Relaxed point defects in V8GaC4 (C2/m)

Each is one defect in a periodic cell, named by the atoms that it adds and removes. Nearby atoms may have rearranged, and its site needn't be the most stable one. Unless it was free, the lattice is the bulk crystal's, which may come from another functional.

One Ga vacancy (C20Ga4V40), relaxed in LDA:
64
Lattice="-5.8301 0 7.2487 -6.7748 7.0756 0.0079 -6.7748 -7.0756 0.0079" pbc="T T T"
Ga -6.775 -4.32 0.008
Ga -6.775 -1.442 0.008
Ga -6.775 1.442 0.008
Ga -6.775 4.32 0.008
V -4.461 -2.831 0.562
V -11.221 -1.419 0.551
V -4.463 0 0.561
V -11.221 1.419 0.551
V -4.461 2.831 0.562
C -10.015 -2.824 1.215
C -3.256 -1.421 1.218
C -10.017 0 1.212
C -3.256 1.421 1.218
C -10.015 2.824 1.215
V -8.776 -4.247 1.819
V -8.777 -1.409 1.83
V -2.053 0 1.835
V -8.777 1.409 1.83
V -8.776 4.247 1.819
V -6.449 -2.828 2.442
V -6.449 2.828 2.442
V -13.212 -1.447 2.45
V -6.443 0 2.457
V -13.212 1.447 2.45
V -10.821 -2.833 3.039
V -4.065 -1.402 3.034
V -10.837 0 3.02
V -4.065 1.402 3.034
V -10.821 2.833 3.039
C -7.495 -4.242 3.345
C -7.492 -1.416 3.346
C -14.245 0 3.288
C -7.492 1.416 3.346
C -7.495 4.242 3.345
C -11.885 -4.242 3.919
C -11.887 -1.416 3.918
C -11.887 1.416 3.918
C -11.885 4.242 3.919
C -5.135 0 3.977
V -8.558 -2.833 4.226
V -15.315 -1.402 4.231
V -8.543 0 4.244
V -15.315 1.402 4.231
V -8.558 2.833 4.226
V -12.931 -2.828 4.822
V -6.167 -1.447 4.814
V -12.936 0 4.807
V -6.167 1.447 4.814
V -12.931 2.828 4.822
V -10.604 -4.247 5.446
V -10.603 -1.409 5.435
V -17.326 0 5.429
V -10.603 1.409 5.435
V -10.604 4.247 5.446
C -9.365 -2.824 6.049
C -16.124 -1.421 6.046
C -16.124 1.421 6.046
C -9.365 2.824 6.049
C -9.363 0 6.053
V -14.919 -2.831 6.702
V -8.159 -1.419 6.713
V -14.917 0 6.704
V -8.159 1.419 6.713
V -14.919 2.831 6.702
